Relaxed surfaces of CuIr8O18 (P2/m)

Miller indices refer to the conventional cell with roughly a = 6.4 Å, b = 3.1 Å, c = 15.4 Å, beta = 96.2°. A slab's termination, or an adsorbate's site, needn't be the most stable one. Unless it was free, the lattice is the bulk crystal's, which may come from another functional.

A (10-1) slab (2 Cu, 16 Ir and 36 O atoms), relaxed in r2SCAN:
54
Lattice="3.1263 0 0 0 16.0844 0 0 0 26.7264" pbc="T T F"
O 0 2.671 7.163
O 1.563 7.092 7.182
Ir 1.563 3.688 7.666
O 0 4.933 7.906
Ir 0 6.826 8.325
O 1.563 13.273 8.6
O 0 8.746 8.757
Ir 1.563 9.919 9.135
O 0 11.136 9.307
O 1.563 6.566 9.542
O 1.563 3.428 9.593
Ir 0 13.079 9.76
O 0 1.158 10.228
O 0 14.897 10.25
Cu 1.563 16.064 10.253
Ir 0 2.98 10.744
O 1.563 9.473 10.997
O 1.563 12.736 10.963
O 0 4.915 11.197
Ir 1.563 6.117 11.435
O 0 7.311 11.715
O 1.563 2.702 11.946
Ir 0 9.218 12.19
O 0 11.125 12.601
Ir 1.563 12.342 12.863
O 0 13.478 13.156
O 1.563 5.659 13.337
O 1.563 8.923 13.386
O 0 1.104 13.567
Ir 1.563 2.24 13.86
O 0 3.457 14.122
Ir 0 5.365 14.533
O 1.563 11.88 14.777
O 0 7.272 15.008
Ir 1.563 8.466 15.288
O 0 9.667 15.526
O 1.563 5.11 15.726
O 1.563 1.848 15.761
Ir 0 11.603 15.979
O 0 13.425 16.495
Cu 1.563 14.603 16.47
O 0 15.77 16.472
Ir 0 1.504 16.963
O 1.563 11.155 17.13
O 1.563 8.017 17.181
O 0 3.447 17.417
Ir 1.563 4.664 17.587
O 0 5.837 17.965
O 1.563 1.309 18.123
Ir 0 7.757 18.398
O 0 9.65 18.817
Ir 1.563 10.895 19.057
O 1.563 7.49 19.541
O 0 11.912 19.56

A (20-3) slab (4 Cu, 32 Ir and 72 O atoms, net moment 2.4 μB), relaxed in r2SCAN with the first 71 atoms held:
108
Lattice="3.1263 0 0 0 34.2406 0 0 0 30.821" pbc="T T F"
Ir 0 12.944 11.552
O 1.563 2.428 11.699
Ir 1.563 5.81 11.859
Ir 0 22.915 11.854
O 1.563 9.212 12.036
O 0 14.683 12.282
O 0 6.928 12.364
O 1.563 19.222 12.354
Cu 1.563 15.82 12.507
O 1.563 12.419 12.66
O 0 16.957 12.732
O 0 24.712 12.65
O 0 0.51 12.967
O 1.563 22.428 12.978
Ir 0 8.725 13.16
Ir 1.563 25.831 13.154
O 1.563 29.212 13.315
Ir 1.563 1.574 13.461
Ir 0 18.697 13.462
O 1.563 5.001 13.641
O 0 26.949 13.66
O 0 10.511 13.945
O 0 2.709 13.972
O 1.563 8.219 14.277
O 0 20.512 14.257
Ir 1.563 11.645 14.456
Ir 0 28.764 14.456
O 1.563 18.248 14.603
Ir 0 4.495 14.757
Ir 1.563 21.63 14.763
O 1.563 25.032 14.94
O 0 12.71 14.95
O 0 30.503 15.185
O 1.563 0.801 15.258
O 0 22.748 15.267
Cu 1.563 31.64 15.411
O 0 6.292 15.554
O 1.563 28.239 15.563
O 0 32.778 15.636
O 1.563 4.008 15.881
O 0 16.33 15.871
Ir 1.563 7.41 16.058
Ir 0 24.545 16.064
O 1.563 10.792 16.218
Ir 0 0.276 16.365
Ir 1.563 17.395 16.365
O 1.563 20.821 16.544
O 0 8.528 16.564
O 0 26.331 16.849
O 0 18.529 16.876
O 0 2.091 17.161
O 1.563 24.039 17.18
Ir 0 10.343 17.359
Ir 1.563 27.465 17.36
O 1.563 34.068 17.506
Ir 1.563 3.209 17.667
Ir 0 20.315 17.661
O 1.563 6.612 17.843
O 0 28.53 17.854
O 0 12.082 18.089
O 0 4.328 18.171
O 1.563 16.621 18.161
Cu 1.563 13.22 18.314
O 1.563 9.818 18.467
O 0 14.357 18.539
O 0 22.112 18.457
O 1.563 19.828 18.785
Ir 0 6.125 18.968
Ir 1.563 23.23 18.962
O 1.563 26.612 19.122
Ir 0 16.096 19.269
O 0 3.345 6.911
Ir 1.563 4.196 7.68
O 1.563 7.557 7.86
O 0 5.321 8.235
Ir 0 7.117 8.951
O 1.563 3.285 9.38
O 0 8.931 9.691
O 0 1.01 9.873
O 0 19.094 9.854
O 1.563 6.647 10.099
Ir 1.563 9.997 10.297
Cu 1.563 0.238 10.355
O 1.563 13.324 10.435
Ir 0 2.881 10.548
Ir 1.563 19.98 10.574
O 0 11.133 10.74
O 1.563 23.392 10.777
O 0 21.137 11.082
O 0 4.702 11.314
O 0 24.355 19.434
O 0 7.903 19.739
O 1.563 5.648 20.043
O 0 17.911 20.08
Ir 1.563 9.061 20.247
Ir 0 26.197 20.293
O 1.563 15.715 20.385
Ir 1.563 19.052 20.525
O 1.563 22.42 20.73
O 0 9.947 20.965
O 0 20.123 21.125
O 0 27.752 21.121
O 1.563 25.479 21.311
Ir 0 21.94 21.884
O 0 23.71 22.669
O 1.563 21.464 22.958
Ir 1.563 24.875 23.163
O 0 25.765 23.859
